Relaxed surfaces of Cd2BeTe3 (Cmc21)

Miller indices refer to the conventional cell with roughly a = 13.1 Å, b = 7.6 Å, c = 7.2 Å. A slab's termination, or an adsorbate's site, needn't be the most stable one. Unless it was free, the lattice is the bulk crystal's, which may come from another functional.

A (100) slab (4 Be, 8 Cd and 12 Te atoms), relaxed in r2SCAN+rVV10:
24
Lattice="7.171 0 0 0 7.6061 0 0 0 25.1644" pbc="T T F"
Te 6.418 1.556 7.104
Te 2.832 6.05 7.104
Cd 3.812 0.935 7.752
Cd 0.227 6.671 7.752
Be 7.065 2.594 9.198
Be 3.479 5.013 9.198
Te 2.394 2.793 9.302
Te 5.98 4.813 9.302
Te 6.317 1.39 11.22
Te 2.731 6.216 11.22
Cd 3.495 1.333 11.469
Cd 7.08 6.274 11.469
Cd 7.08 2.471 13.695
Cd 3.495 5.136 13.695
Te 2.731 2.413 13.944
Te 6.317 5.193 13.944
Te 5.98 1.01 15.862
Te 2.394 6.596 15.862
Be 3.479 1.21 15.967
Be 7.065 6.397 15.967
Cd 0.227 2.868 17.412
Cd 3.812 4.738 17.412
Te 2.832 2.247 18.06
Te 6.418 5.359 18.06

A (110) slab (4 Be, 8 Cd and 12 Te atoms), relaxed in r2SCAN+rVV10:
24
Lattice="7.171 0 0 0 7.5926 0 0 0 25.7944" pbc="T T F"
Te 2.387 5.238 7.086
Te 6.436 2.64 7.168
Cd 3.825 3.045 7.931
Be 0.243 4.664 7.885
Te 6.315 6.181 9.367
Cd 3.47 6.22 9.469
Cd 7.096 1.333 9.559
Te 2.745 1.339 9.871
Te 2.737 4.783 11.807
Cd 7.087 4.957 11.809
Be 3.494 2.454 11.915
Te 5.982 2.364 11.966
Te 2.396 1.391 13.828
Be 7.079 1.302 13.879
Cd 3.501 6.391 13.986
Te 6.322 6.566 13.987
Te 6.33 2.416 15.923
Cd 3.51 2.422 16.235
Cd 7.055 5.128 16.325
Te 2.73 5.167 16.428
Cd 0.24 0.71 17.864
Be 3.828 6.684 17.91
Te 2.85 1.115 18.626
Te 5.973 6.11 18.709

A (010) slab (6 Be, 12 Cd and 18 Te atoms), relaxed in r2SCAN+rVV10:
36
Lattice="7.171 0 0 0 13.1429 0 0 0 23.7651" pbc="T T F"
Te 2.434 0 7.059
Te 2.913 4.625 7.311
Te 2.913 8.518 7.311
Be 0.331 0 8.026
Cd 0.336 4.409 8.11
Cd 0.336 8.734 8.11
Te 6.28 1.96 8.599
Cd 3.384 2.159 8.573
Cd 3.384 10.984 8.573
Te 6.28 11.183 8.599
Be 3.42 6.571 8.691
Te 5.969 6.571 8.983
Te 2.365 6.571 10.939
Be 7.051 6.571 11.199
Te 2.721 1.978 11.339
Cd 7.068 2.109 11.341
Cd 7.068 11.034 11.341
Te 2.721 11.165 11.339
Cd 3.483 4.463 12.424
Te 6.307 4.594 12.426
Te 6.307 8.549 12.426
Cd 3.483 8.68 12.424
Be 3.466 0 12.566
Te 5.951 0 12.826
Te 2.384 0 14.782
Be 7.005 0 15.074
Cd 6.97 4.413 15.192
Te 2.694 4.611 15.166
Te 2.694 8.532 15.166
Cd 6.97 8.73 15.192
Cd 3.921 2.162 15.656
Be 3.916 6.571 15.74
Cd 3.921 10.981 15.656
Te 6.499 1.947 16.454
Te 6.499 11.196 16.454
Te 6.02 6.571 16.706

A (310) slab (6 Be, 12 Cd and 18 Te atoms), relaxed in r2SCAN+rVV10:
36
Lattice="7.171 0 0 0 13.1664 0 0 0 23.7509" pbc="T T F"
Te 6.513 8.809 6.927
Te 6.493 0.237 7.299
Te 6.008 4.146 7.438
Cd 4.035 8.711 7.998
Cd 3.922 0.129 8.139
Be 3.801 4.289 8.171
Cd 6.976 6.54 8.518
Be 6.981 2.235 8.604
Te 2.381 2.412 8.597
Te 2.695 6.347 8.611
Cd 6.995 10.987 8.651
Te 2.698 10.943 9.006
Te 6.287 2.164 10.958
Cd 3.468 2.171 11.239
Cd 3.496 6.647 11.342
Te 6.316 6.802 11.289
Te 5.964 10.728 11.309
Be 3.475 10.875 11.334
Be 7.06 8.835 12.417
Te 2.379 8.983 12.442
Cd 7.082 13.064 12.409
Cd 7.054 4.373 12.512
Te 2.731 12.909 12.462
Te 2.702 4.38 12.793
Te 6.284 8.768 14.745
Te 6.281 0.197 15.14
Be 3.395 4.309 15.147
Cd 3.409 8.723 15.1
Cd 3.391 0.004 15.233
Te 5.967 4.132 15.154
Be 0.215 2.255 15.58
Cd 0.337 6.415 15.612
Cd 0.449 10.999 15.753
Te 2.422 2.398 16.313
Te 2.908 6.307 16.452
Te 2.928 10.901 16.824
